Relaxed structures: Fm-3m Au(110) on Pnma PbBr2(001)

10 cells of Au(110) on 3 of PbBr2(001), with [001] along [100]; the film is strained by −2.4% and −2.6% in the plane and +4.1% along its normal. The learned potential PET-MAD placed the film on the substrate, for up to three pairs of terminations. DFT then relaxed up to 6 Å on each side of the interface, with the rest of the substrate held and the rest of the film rigid, and the same atoms of each slab alone.

The interface (Au80Br48Pb24), relaxed in r2SCAN+rVV10:
152
Lattice="0 8.0107 0 -14.1952 0 0 0 0 43.2" pbc="T T F"
Br -10.642 7.851 6.505
Br -5.91 7.851 6.505
Br -1.178 7.851 6.505
Br -13.014 2.741 7.15
Br -8.283 2.741 7.15
Br -3.551 2.741 7.15
Pb -13.008 6.066 7.442
Pb -8.276 6.066 7.442
Pb -3.544 6.066 7.442
Pb -10.652 1.814 8.754
Pb -5.92 1.814 8.754
Pb -1.188 1.814 8.754
Br -10.64 4.969 8.925
Br -5.909 4.969 8.925
Br -1.177 4.969 8.925
Br -13.012 7.788 9.708
Br -8.281 7.788 9.708
Br -3.549 7.788 9.708
Br -13.012 3.863 11.397
Br -8.28 3.863 11.397
Br -3.549 3.863 11.397
Pb -10.646 5.88 12.079
Pb -5.915 5.88 12.079
Pb -1.183 5.88 12.079
Br -10.646 1.139 12.201
Br -5.915 1.139 12.201
Br -1.183 1.139 12.201
Br -13.012 6.871 13.7
Br -8.28 6.871 13.7
Br -3.549 6.871 13.7
Pb -13.012 2.13 13.822
Pb -8.28 2.13 13.822
Pb -3.549 2.13 13.822
Br -10.646 4.148 14.504
Br -5.915 4.148 14.504
Br -1.183 4.148 14.504
Br -10.646 0.142 16.184
Br -5.915 0.142 16.184
Br -1.183 0.142 16.184
Pb -13.012 6.136 16.866
Pb -8.28 6.136 16.866
Pb -3.549 6.136 16.866
Br -13.012 2.866 16.988
Br -8.28 2.866 16.988
Br -3.549 2.866 16.988
Br -10.646 5.145 18.487
Br -5.915 5.145 18.487
Br -1.183 5.145 18.487
Pb -10.646 1.875 18.609
Pb -5.915 1.875 18.609
Pb -1.183 1.875 18.609
Br -3.543 7.871 19.25
Br -13.02 7.87 19.25
Br -8.276 7.867 19.25
Br -13.022 3.684 20.945
Br -8.276 3.682 20.916
Br -3.54 3.685 20.952
Pb -10.626 5.64 21.645
Pb -5.956 5.63 21.651
Pb -1.178 5.603 21.679
Br -10.645 0.811 21.757
Br -5.908 0.798 21.778
Br -1.183 0.767 21.825
Pb -12.968 1.653 23.423
Pb -3.574 1.662 23.407
Pb -8.29 1.637 23.485
Br -12.969 6.528 23.536
Br -8.289 6.57 23.465
Br -3.578 6.507 23.568
Br -10.591 3.751 23.948
Br -5.986 3.732 23.953
Br -1.159 3.694 23.974
Au -12.383 1.134 26.211
Au -9.552 1.13 26.186
Au -6.715 1.129 26.175
Au -3.877 1.134 26.218
Au -1.032 1.131 26.185
Au -12.405 5.169 26.213
Au -9.548 5.171 26.208
Au -6.708 5.182 26.216
Au -3.861 5.172 26.212
Au -1.034 5.205 26.242
Au -13.803 3.14 27.612
Au -10.974 3.147 27.625
Au -8.131 3.136 27.6
Au -5.284 3.144 27.619
Au -2.46 3.142 27.614
Au -8.13 7.141 27.606
Au -13.812 7.166 27.633
Au -10.966 7.163 27.615
Au -5.296 7.169 27.623
Au -2.447 7.172 27.637
Au -9.547 5.143 29.144
Au -6.713 5.139 29.144
Au -12.39 5.152 29.146
Au -3.872 5.153 29.142
Au -12.386 1.135 29.185
Au -9.546 1.141 29.172
Au -6.716 1.148 29.17
Au -3.874 1.135 29.188
Au -1.031 1.162 29.177
Au -1.033 5.136 29.154
Au -10.968 3.149 30.641
Au -5.292 3.149 30.643
Au -13.811 7.148 30.648
Au -10.966 7.141 30.647
Au -8.13 7.148 30.64
Au -5.296 7.142 30.647
Au -2.45 7.146 30.649
Au -13.805 3.152 30.653
Au -8.131 3.15 30.652
Au -2.456 3.152 30.651
Au -12.388 1.147 32.176
Au -9.549 1.147 32.176
Au -6.71 1.147 32.176
Au -3.871 1.147 32.176
Au -1.032 1.147 32.176
Au -12.388 5.152 32.176
Au -9.549 5.152 32.176
Au -6.71 5.152 32.176
Au -3.871 5.152 32.176
Au -1.032 5.152 32.176
Au -13.802 3.149 33.677
Au -10.963 3.149 33.677
Au -8.124 3.149 33.677
Au -5.285 3.149 33.677
Au -2.446 3.149 33.677
Au -13.802 7.154 33.677
Au -10.963 7.154 33.677
Au -8.124 7.154 33.677
Au -5.285 7.154 33.677
Au -2.446 7.154 33.677
Au -12.382 1.144 35.275
Au -9.543 1.144 35.275
Au -6.704 1.144 35.275
Au -3.865 1.144 35.275
Au -1.026 1.144 35.275
Au -12.382 5.15 35.275
Au -9.543 5.15 35.275
Au -6.704 5.15 35.275
Au -3.865 5.15 35.275
Au -1.026 5.15 35.275
Au -13.799 3.148 36.654
Au -10.96 3.148 36.654
Au -8.121 3.148 36.654
Au -5.282 3.148 36.654
Au -2.443 3.148 36.654
Au -13.799 7.153 36.654
Au -10.96 7.153 36.654
Au -8.121 7.153 36.654
Au -5.282 7.153 36.654
Au -2.443 7.153 36.654

The strained slab of Fm-3m Au(110) alone (Au80), relaxed in r2SCAN+rVV10:
80
Lattice="0 8.0107 0 -14.1952 0 0 0 0 24" pbc="T T F"
Au -12.388 1.13 6.811
Au -9.549 1.13 6.811
Au -6.71 1.13 6.811
Au -3.871 1.13 6.811
Au -1.032 1.13 6.811
Au -12.388 5.136 6.811
Au -9.549 5.136 6.811
Au -6.71 5.136 6.811
Au -3.871 5.136 6.811
Au -1.032 5.136 6.811
Au -13.808 3.133 8.181
Au -10.969 3.133 8.181
Au -8.13 3.133 8.181
Au -5.291 3.133 8.181
Au -2.452 3.133 8.181
Au -13.808 7.138 8.181
Au -10.969 7.138 8.181
Au -8.13 7.138 8.181
Au -5.291 7.138 8.181
Au -2.452 7.138 8.181
Au -12.39 1.131 9.754
Au -9.551 1.131 9.754
Au -6.712 1.131 9.754
Au -3.873 1.131 9.754
Au -1.034 1.131 9.754
Au -12.39 5.136 9.754
Au -9.551 5.136 9.754
Au -6.712 5.136 9.754
Au -3.873 5.136 9.754
Au -1.034 5.136 9.754
Au -13.811 3.133 11.223
Au -10.972 3.133 11.223
Au -8.133 3.133 11.223
Au -5.294 3.133 11.223
Au -2.455 3.133 11.223
Au -13.811 7.139 11.223
Au -10.972 7.139 11.223
Au -8.133 7.139 11.223
Au -5.294 7.139 11.223
Au -2.455 7.139 11.223
Au -12.392 1.131 12.768
Au -9.553 1.131 12.768
Au -6.714 1.131 12.768
Au -3.875 1.131 12.768
Au -1.036 1.131 12.768
Au -12.392 5.136 12.768
Au -9.553 5.136 12.768
Au -6.714 5.136 12.768
Au -3.875 5.136 12.768
Au -1.036 5.136 12.768
Au -13.806 3.133 14.268
Au -10.967 3.133 14.268
Au -8.128 3.133 14.268
Au -5.289 3.133 14.268
Au -2.45 3.133 14.268
Au -13.806 7.138 14.268
Au -10.967 7.138 14.268
Au -8.128 7.138 14.268
Au -5.289 7.138 14.268
Au -2.45 7.138 14.268
Au -12.386 1.128 15.867
Au -9.547 1.128 15.867
Au -6.708 1.128 15.867
Au -3.869 1.128 15.867
Au -1.03 1.128 15.867
Au -12.386 5.134 15.867
Au -9.547 5.134 15.867
Au -6.708 5.134 15.867
Au -3.869 5.134 15.867
Au -1.03 5.134 15.867
Au -13.803 3.132 17.245
Au -10.964 3.132 17.245
Au -8.125 3.132 17.245
Au -5.286 3.132 17.245
Au -2.447 3.132 17.245
Au -13.803 7.137 17.245
Au -10.964 7.137 17.245
Au -8.125 7.137 17.245
Au -5.286 7.137 17.245
Au -2.447 7.137 17.245
